Relaxed structures: P63/mmc Zr(10-11) on Fm-3m SnF3(100)

6 cells of Zr(10-11) on 3 of SnF3(100), with [2-1-1-3] along [011]; the film is strained by +2.5% and −3.0% in the plane and +0.2% along its normal. The learned potential PET-MAD placed the film on the substrate, for up to three pairs of terminations. DFT then relaxed up to 6 Å on each side of the interface, with the rest of the substrate held and the rest of the film rigid, and the same atoms of each slab alone.

The interface (F90Sn30Zr60), relaxed in r2SCAN+rVV10:
180
Lattice="6.1395 0 0 0 18.4186 0 0 0 46.08" pbc="T T F"
F 6.086 0.199 7.087
F 6.086 6.338 7.087
F 6.086 12.478 7.087
F 1.417 4.397 8.707
F 4.707 4.386 8.743
F 1.417 10.536 8.707
F 4.707 10.525 8.743
F 1.417 16.676 8.707
F 4.707 16.665 8.743
Sn 3.082 2.627 8.77
Sn 3.082 8.767 8.77
Sn 3.082 14.906 8.77
Sn 6.131 5.793 8.916
Sn 6.131 11.933 8.916
Sn 6.131 18.073 8.916
F 1.4 1.028 9.379
F 4.718 1.019 9.416
F 1.4 7.168 9.379
F 4.718 7.159 9.416
F 1.4 13.307 9.379
F 4.718 13.298 9.416
F 0.011 5.295 10.838
F 0.011 11.434 10.838
F 0.011 17.574 10.838
F 3.069 3.047 10.912
F 3.069 9.187 10.912
F 3.069 15.326 10.912
Sn 0 0 12.942
F 1.667 1.667 12.942
F 4.472 1.667 12.942
Sn 3.07 3.07 12.942
F 1.667 4.472 12.942
F 4.472 4.472 12.942
Sn 0 6.139 12.942
F 1.667 7.807 12.942
F 4.472 7.807 12.942
Sn 3.07 9.209 12.942
F 1.667 10.612 12.942
F 4.472 10.612 12.942
Sn 0 12.279 12.942
F 1.667 13.947 12.942
F 4.472 13.947 12.942
Sn 3.07 15.349 12.942
F 1.667 16.751 12.942
F 4.472 16.751 12.942
F 3.07 3.07 14.925
F 3.07 9.209 14.925
F 3.07 15.349 14.925
F 0 0 15.3
F 0 6.139 15.3
F 0 12.279 15.3
Sn 0 0 17.283
F 1.402 1.402 17.283
F 4.737 1.402 17.283
Sn 3.07 3.07 17.283
F 1.402 4.737 17.283
F 4.737 4.737 17.283
Sn 0 6.139 17.283
F 1.402 7.542 17.283
F 4.737 7.542 17.283
Sn 3.07 9.209 17.283
F 1.402 10.877 17.283
F 4.737 10.877 17.283
Sn 0 12.279 17.283
F 1.402 13.681 17.283
F 4.737 13.681 17.283
Sn 3.07 15.349 17.283
F 1.402 17.016 17.283
F 4.737 17.016 17.283
F 0 0 19.266
F 0 6.139 19.266
F 0 12.279 19.266
F 3.07 3.07 19.641
F 3.07 9.209 19.641
F 3.07 15.349 19.641
Sn 0 0 21.625
F 1.667 1.667 21.625
F 4.472 1.667 21.625
Sn 3.07 3.07 21.625
F 1.667 4.472 21.625
F 4.472 4.472 21.625
Sn 0 6.139 21.625
F 1.667 7.807 21.625
F 4.472 7.807 21.625
Sn 3.07 9.209 21.625
F 1.667 10.612 21.625
F 4.472 10.612 21.625
Sn 0 12.279 21.625
F 1.667 13.947 21.625
F 4.472 13.947 21.625
Sn 3.07 15.349 21.625
F 1.667 16.751 21.625
F 4.472 16.751 21.625
F 2.852 3.065 23.593
F 2.945 9.245 23.587
F 3.095 15.359 23.573
F 6.102 4.663 23.65
F 0.315 7.342 23.791
F 0.483 17.921 23.809
Sn 0.42 16.087 24.836
Sn 0.732 3.336 24.896
Sn 0.995 8.737 25.025
F 2.025 4.886 25.483
F 2.631 7.494 25.644
F 5.514 4.492 26.416
Sn 3.899 14.551 26.41
F 6.072 7.453 26.519
Sn 4.8 17.334 26.684
F 1.932 15.621 26.78
Sn 2.93 5.952 27.025
F 2.559 1.543 27.51
F 5.429 2.199 27.642
F 0.252 13.548 27.642
F 5.778 10.866 27.656
F 2.494 11.504 27.789
F 1.589 8.804 27.896
F 4.285 8.796 27.989
F 1.093 3.626 28.104
F 1.216 17.881 28.144
Zr 5.142 4.355 28.457
Zr 6.006 7.439 28.599
Zr 2.918 16.581 28.665
Zr 2.091 13.412 28.783
Zr 4.118 1.182 28.949
Zr 1.135 1.636 29.056
Zr 4.292 10.971 29.142
F 1.059 15.389 29.105
Zr 1.124 10.459 29.169
Zr 5.092 14.132 29.27
Zr 2.945 7.935 29.441
Zr 2.111 4.895 29.501
Zr 5.938 17.245 29.645
Zr 3.322 2.969 31.322
Zr 4.512 6.145 31.269
Zr 5.649 9.153 31.352
Zr 0.283 12.185 31.409
Zr 1.314 15.245 31.423
Zr 2.604 18.414 31.359
Zr 3.363 12.874 31.67
Zr 4.319 15.907 31.744
Zr 5.622 0.801 31.78
Zr 0.288 3.691 31.818
Zr 1.371 6.763 31.797
Zr 2.55 9.871 31.844
Zr 1.626 1.769 33.827
Zr 2.649 4.839 33.827
Zr 3.672 7.909 33.827
Zr 4.696 10.979 33.827
Zr 5.719 14.048 33.827
Zr 0.603 17.118 33.827
Zr 4.725 2.558 34.239
Zr 5.748 5.627 34.239
Zr 0.632 8.697 34.239
Zr 1.655 11.767 34.239
Zr 2.679 14.837 34.239
Zr 3.702 17.907 34.239
Zr 5.999 0.601 36.265
Zr 0.883 3.671 36.265
Zr 1.906 6.74 36.265
Zr 2.929 9.81 36.265
Zr 3.953 12.88 36.265
Zr 4.976 15.95 36.265
Zr 2.885 1.237 36.774
Zr 3.908 4.306 36.774
Zr 4.931 7.376 36.774
Zr 5.954 10.446 36.774
Zr 0.838 13.516 36.774
Zr 1.861 16.585 36.774
Zr 5.372 2.404 38.644
Zr 0.256 5.474 38.644
Zr 1.279 8.544 38.644
Zr 2.302 11.614 38.644
Zr 3.326 14.683 38.644
Zr 4.349 17.753 38.644
Zr 1.168 0.011 39.039
Zr 2.191 3.08 39.039
Zr 3.214 6.15 39.039
Zr 4.237 9.22 39.039
Zr 5.261 12.29 39.039
Zr 0.144 15.359 39.039

The strained slab of P63/mmc Zr(10-11) alone (Zr60), relaxed in r2SCAN+rVV10:
60
Lattice="6.1395 0 0 0 18.4186 0 0 0 23.04" pbc="T T F"
Zr 3.973 1.099 6.492
Zr 4.997 4.168 6.492
Zr 6.018 7.238 6.491
Zr 0.902 10.308 6.491
Zr 1.926 13.378 6.492
Zr 2.948 16.447 6.49
Zr 0.843 1.777 6.896
Zr 1.864 4.846 6.896
Zr 2.886 7.917 6.897
Zr 3.91 10.986 6.897
Zr 4.935 14.056 6.897
Zr 5.956 17.125 6.897
Zr 3.307 2.973 8.81
Zr 4.331 6.043 8.81
Zr 5.354 9.112 8.81
Zr 0.238 12.182 8.809
Zr 1.26 15.252 8.81
Zr 2.285 18.322 8.809
Zr 5.337 0.588 9.261
Zr 0.22 3.658 9.26
Zr 1.243 6.727 9.26
Zr 2.266 9.797 9.261
Zr 3.29 12.867 9.261
Zr 4.312 15.937 9.26
Zr 1.462 1.725 11.313
Zr 2.485 4.795 11.313
Zr 3.508 7.864 11.313
Zr 4.531 10.934 11.313
Zr 5.555 14.004 11.313
Zr 0.438 17.074 11.313
Zr 4.561 2.513 11.724
Zr 5.584 5.583 11.724
Zr 0.468 8.653 11.724
Zr 1.491 11.723 11.724
Zr 2.514 14.792 11.724
Zr 3.538 17.862 11.724
Zr 5.835 0.556 13.75
Zr 0.719 3.626 13.75
Zr 1.742 6.696 13.75
Zr 2.765 9.766 13.75
Zr 3.788 12.836 13.75
Zr 4.812 15.905 13.75
Zr 2.72 1.192 14.259
Zr 3.744 4.262 14.259
Zr 4.767 7.332 14.259
Zr 5.79 10.402 14.259
Zr 0.674 13.471 14.259
Zr 1.697 16.541 14.259
Zr 5.208 2.36 16.13
Zr 0.092 5.43 16.13
Zr 1.115 8.499 16.13
Zr 2.138 11.569 16.13
Zr 3.162 14.639 16.13
Zr 4.185 17.709 16.13
Zr 2.027 3.036 16.525
Zr 3.05 6.106 16.525
Zr 4.073 9.175 16.525
Zr 5.096 12.245 16.525
Zr 6.12 15.315 16.525
Zr 1.004 18.385 16.525
